Relaxed point defects in Hf2GaC (P63/mmc)

Each is one defect in a periodic cell, named by the atoms that it adds and removes. Nearby atoms may have rearranged, and its site needn't be the most stable one. Unless it was free, the lattice is the bulk crystal's, which may come from another functional.

One interstitial Co atom (C18CoGa18Hf36), relaxed in PBEsol with the lattice free:
73
Lattice="4.8857 8.4623 0 4.8857 -8.4623 0 0 0 -13.9054" pbc="T T T"
C 4.887 2.82 -13.83
Hf 4.887 -4.715 -12.689
Hf 3.248 -1.876 -12.689
Hf 6.526 -1.876 -12.689
Hf 1.619 0.933 -12.694
Hf 8.155 0.933 -12.694
Hf 4.887 6.593 -12.694
Hf 4.887 0.921 -12.638
Hf 3.243 3.769 -12.638
Hf 6.532 3.769 -12.638
Ga 4.887 -6.597 -10.436
Ga 3.304 -3.736 -10.436
Ga 6.471 -3.736 -10.436
Ga 4.887 -0.994 -10.436
Ga 1.618 -0.934 -10.436
Ga 8.157 -0.934 -10.436
Ga 3.2 1.846 -10.436
Ga 6.574 1.846 -10.436
Ga 4.887 4.767 -10.436
Hf 4.887 -4.715 -8.183
Hf 3.248 -1.876 -8.183
Hf 6.526 -1.876 -8.183
Hf 1.619 0.933 -8.179
Hf 4.887 0.921 -8.234
Hf 8.155 0.933 -8.179
Hf 3.243 3.769 -8.234
Hf 6.532 3.769 -8.234
Hf 4.887 6.593 -8.179
C 3.261 -5.644 -6.96
C 1.63 -2.819 -6.96
C 4.887 -2.822 -6.961
C 3.256 -0.002 -6.96
C 6.518 -0.002 -6.96
C 1.628 2.818 -6.96
C 4.887 2.82 -7.043
C 3.259 5.643 -6.96
C 0.002 -0.001 -6.948
Hf 3.295 1.9 -5.774
Hf 6.48 1.9 -5.774
Hf 4.887 4.658 -5.774
Hf 4.887 -6.603 -5.656
Hf 3.249 -3.768 -5.725
Hf 6.526 -3.768 -5.725
Hf 1.612 -0.931 -5.656
Hf 4.887 -0.93 -5.725
Hf 8.162 -0.931 -5.656
Ga 4.887 -4.571 -3.484
Ga 3.372 -1.947 -3.484
Ga 6.402 -1.947 -3.484
Co 0.002 -0.001 -3.484
Ga 4.887 0.949 -3.484
Ga 1.985 1.144 -3.484
Ga 7.789 1.144 -3.484
Ga 3.267 3.755 -3.484
Ga 6.507 3.755 -3.484
Ga 4.887 6.171 -3.484
Hf 4.887 -6.603 -1.311
Hf 1.612 -0.931 -1.311
Hf 8.162 -0.931 -1.311
Hf 3.249 -3.768 -1.242
Hf 6.526 -3.768 -1.242
Hf 4.887 -0.93 -1.242
Hf 3.295 1.9 -1.193
Hf 6.48 1.9 -1.193
Hf 4.887 4.658 -1.193
C 3.261 -5.644 -0.007
C 1.63 -2.819 -0.007
C 4.887 -2.822 -0.006
C 0.002 -0.001 -0.019
C 3.256 -0.002 -0.007
C 6.518 -0.002 -0.007
C 1.628 2.818 -0.007
C 3.259 5.643 -0.007
